Relaxed crystal structures

Cs3Li2Cl5 (Imm2), relaxed in r2SCAN+rVV10:
{"group": "Imm2", "cell": {"a": 4.143, "b": 23.747, "c": 5.783}, "sites": [["Cs", "2a", 0, 0, 0], ["Cs", "4d", 0, 0.1238, 0.4975], ["Li", "4d", 0, 0.2843, 0.4798], ["Cl", "2b", 0, 0.5, 0.0011], ["Cl", "4d", 0, 0.2577, 0.0867], ["Cl", "4d", 0, 0.3813, 0.5046]]}

LiTlCl2 (Cmcm), relaxed in r2SCAN+rVV10:
{"group": "Cmcm", "cell": {"a": 3.998, "b": 14.274, "c": 6.996}, "sites": [["Li", "4c", 0, 0.1083, 0.25], ["Tl", "4c", 0, 0.3726, 0.25], ["Cl", "4a", 0, 0, 0], ["Cl", "4c", 0, 0.6941, 0.25]]}

Li2SnCl6 (P-31m), relaxed in r2SCAN+rVV10:
{"group": "P-31m", "cell": {"a": 6.204, "c": 5.679}, "sites": [["Sn", "1a", 0, 0, 0], ["Li", "2d", "1/3", "2/3", 0.5], ["Cl", "6k", 0.3271, 0, 0.2434]]}

Li5AsSe4Cl2 (Amm2), relaxed in r2SCAN+rVV10:
{"group": "Amm2", "cell": {"a": 7.471, "b": 10.962, "c": 6.077}, "sites": [["Li", "2a", 0, 0, 0], ["Li", "8f", 0.2368, 0.1999, 0.4684], ["As", "2b", 0.5, 0, 0.9194], ["Se", "4c", 0.2426, 0, 0.7032], ["Se", "4e", 0.5, 0.1711, 0.1484], ["Cl", "4d", 0, 0.1776, 0.2055]]}

BiCl3 (R3m), relaxed in r2SCAN+rVV10:
{"group": "R3m", "cell": {"a": 10.105, "c": 3.826}, "sites": [["Bi", "3a", 0, 0, 0], ["Cl", "9b", 0.1163, 0.8837, 0.5916]]}
